Relaxed structures from a DFT study of gaseous BFBr2; name: dibromofluoroborane

They can include metastable forms and fragments. An ion may have rearranged or come apart. Learned potentials proposed many of the starting structures.

The neutral form of BFBr2 (1 B, 2 Br and 1 F atoms, singlet), relaxed in ωB97X-D3(BJ):
4
pbc="F F F"
B 0.02 0.082 -0.108
F 0.223 0.856 -1.149
Br 1.428 -0.184 1.14
Br -1.671 -0.753 0.117

The cation of BFBr2 (1 B, 2 Br and 1 F atoms, charge +1, doublet), relaxed in ωB97X-D3(BJ):
4
pbc="F F F"
B 0.049 0.173 -0.251
F 0.252 0.889 -1.284
Br 1.199 -0.277 1.208
Br -1.499 -0.786 0.328

The anion of BFBr2 (1 B, 2 Br and 1 F atoms, charge -1, doublet), relaxed in ωB97X-D3(BJ):
4
pbc="F F F"
B -0.091 -0.102 -0.442
F 0.252 1.153 -0.866
Br 1.521 -1.037 0.442
Br -1.682 -0.014 0.866
